Relaxed structures: Mg0.125Zn0.875O/Cd0.1875Zn0.8125O on Cd0.25Zn0.75O(0001)

Each layer is strained to the substrate's lattice, and an alloy is one quasirandom cell.

A superlattice of the two layers (Cd6Mg4O48Zn38), relaxed in r2SCAN:
96
Lattice="6.64 0 0 -3.32 5.7504 0 0 0 30.9287" pbc="T T T"
O 0 3.84 0.641
O 1.657 0.929 0.668
O 4.983 0.929 0.668
O 3.32 3.824 0.815
Mg 0 1.908 1.138
Zn 3.32 1.871 1.222
Zn -1.641 4.79 1.26
Zn 1.641 4.789 1.26
O 0 1.934 3.12
O 3.32 1.897 3.204
O -1.64 4.785 3.23
O 1.64 4.785 3.23
Zn 1.631 0.963 3.726
Zn 5.009 0.963 3.726
Mg 0 3.814 3.746
Zn 3.32 3.83 3.714
O 1.65 0.961 5.707
O 4.99 0.961 5.707
O 0 3.822 5.702
O 3.32 3.832 5.701
Zn 3.32 1.914 6.227
Zn -1.658 4.789 6.236
Zn 1.658 4.789 6.236
Zn 0 1.919 6.276
O 3.32 1.917 8.205
O -1.659 4.795 8.214
O 1.659 4.795 8.214
O 0 1.917 8.255
Zn 3.32 3.832 8.741
Zn 1.674 0.956 8.758
Zn 4.966 0.956 8.758
Zn 0 3.848 8.757
O 1.659 0.97 10.735
O 4.981 0.97 10.735
O 0 3.831 10.732
O 3.32 3.833 10.711
Mg 0 1.921 11.233
Zn -1.662 4.798 11.242
Zn 1.662 4.798 11.242
Zn 3.32 1.924 11.281
O 0 1.962 13.192
O -1.657 4.787 13.213
O 1.657 4.787 13.213
O 3.32 1.951 13.267
Zn 1.632 0.959 13.716
Zn 5.008 0.959 13.716
Mg 0 3.86 13.758
Zn 3.32 3.885 13.798
O 1.63 0.839 15.667
O 5.01 0.839 15.667
O 0 3.946 15.722
O 3.32 3.98 15.808
Cd 3.32 1.906 16.416
Zn -1.628 4.802 16.374
Zn 1.628 4.802 16.374
Cd 0 1.936 16.518
O -1.525 4.879 18.373
O 1.525 4.879 18.373
O 3.32 1.788 18.616
O 0 1.915 18.726
Zn 0 3.875 19.099
Cd 3.32 3.894 19.066
Zn 1.668 0.925 19.168
Zn 4.972 0.925 19.168
O 0 3.847 21.088
O 1.665 0.935 21.156
O 4.975 0.935 21.156
O 3.32 3.829 21.264
Zn 0 1.926 21.64
Zn 3.32 1.902 21.711
Zn -1.642 4.777 21.716
Zn 1.642 4.777 21.716
O 0 1.934 23.632
O 3.32 1.922 23.706
O -1.653 4.772 23.681
O 1.652 4.772 23.681
Zn 1.642 0.948 24.172
Zn 4.998 0.948 24.172
Zn 0 3.829 24.237
Zn 3.32 3.849 24.239
O 1.621 0.834 26.121
O 5.019 0.834 26.121
O 0 3.931 26.213
O 3.32 3.967 26.247
Zn -1.639 4.795 26.826
Zn 1.639 4.795 26.826
Cd 3.32 1.896 26.86
Cd 0 1.92 27.006
O -1.529 4.869 28.827
O 1.529 4.869 28.827
O 3.32 1.791 29.058
O 0 1.918 29.222
Cd 3.32 3.89 29.543
Zn 1.679 0.915 29.615
Zn 4.961 0.915 29.615
Zn 0 3.887 29.573

A superlattice of the two layers (Cd4Mg3O48Zn41), relaxed in r2SCAN:
96
Lattice="6.64 0 0 -3.32 5.7504 0 0 0 30.9287" pbc="T T T"
O 0 1.929 0.616
O 3.32 1.902 0.662
O -1.64 4.786 0.675
O 1.64 4.786 0.675
Zn 1.642 0.958 1.195
Zn 4.997 0.957 1.195
Mg 0 3.821 1.206
Zn 3.32 3.836 1.175
O 1.652 0.96 3.187
O 4.988 0.96 3.187
O 0 3.823 3.172
O 3.32 3.833 3.172
Zn 3.32 1.917 3.713
Zn -1.658 4.787 3.721
Zn 1.658 4.787 3.721
Zn 0 1.92 3.758
O 0 1.919 5.747
O 3.32 1.918 5.701
O -1.659 4.789 5.708
O 1.658 4.789 5.708
Zn 1.673 0.952 6.253
Zn 4.967 0.952 6.253
Zn 0 3.846 6.271
Zn 3.32 3.832 6.251
O 1.658 0.96 8.238
O 4.982 0.96 8.238
O 3.32 3.833 8.236
O 0 3.827 8.261
Mg 0 1.907 8.754
Zn 3.32 1.911 8.786
Zn -1.662 4.799 8.784
Zn 1.662 4.799 8.784
O 0 1.934 10.717
O 3.32 1.924 10.774
O -1.656 4.789 10.773
O 1.656 4.789 10.773
Zn 1.638 0.965 11.289
Zn 5.003 0.965 11.289
Mg 0 3.828 11.29
Zn 3.32 3.846 11.331
O 1.644 0.969 13.274
O 4.996 0.969 13.274
O 0 3.819 13.256
O 3.32 3.841 13.334
Zn 3.32 1.894 13.811
Zn -1.63 4.807 13.822
Zn 1.631 4.807 13.822
Zn 0 1.924 13.869
O 3.32 1.771 15.79
O -1.534 4.866 15.794
O 1.534 4.866 15.794
O 0 1.914 15.878
Zn 1.661 0.96 16.439
Zn 4.979 0.961 16.439
Zn 0 3.831 16.432
Cd 3.32 3.833 16.419
O 1.664 0.958 18.449
O 4.976 0.958 18.449
O 0 3.83 18.431
O 3.32 3.828 18.62
Zn 0 1.919 19.006
Zn -1.639 4.795 19.034
Zn 1.639 4.795 19.034
Zn 3.32 1.898 19.065
O 0 1.932 21.001
O -1.651 4.783 21.015
O 1.651 4.783 21.015
O 3.32 1.925 21.062
Zn 1.647 0.948 21.545
Zn 4.993 0.948 21.545
Zn 0 3.84 21.59
Zn 3.32 3.86 21.587
O 1.631 0.836 23.5
O 5.009 0.836 23.5
O 0 3.945 23.578
O 3.32 3.972 23.611
Zn -1.641 4.798 24.218
Zn 1.641 4.798 24.218
Cd 3.32 1.907 24.264
Cd 0 1.929 24.366
O -1.531 4.874 26.232
O 1.531 4.874 26.232
O 3.32 1.792 26.471
O 0 1.921 26.583
Zn 1.667 0.926 27.029
Zn 4.973 0.926 27.029
Zn 0 3.878 26.977
Cd 3.32 3.893 26.963
O 1.661 0.935 29.024
O 4.979 0.935 29.024
O 0 3.848 28.99
O 3.32 3.828 29.171
Zn 0 1.915 29.543
Zn 3.32 1.887 29.601
Zn -1.647 4.791 29.623
Zn 1.646 4.791 29.623
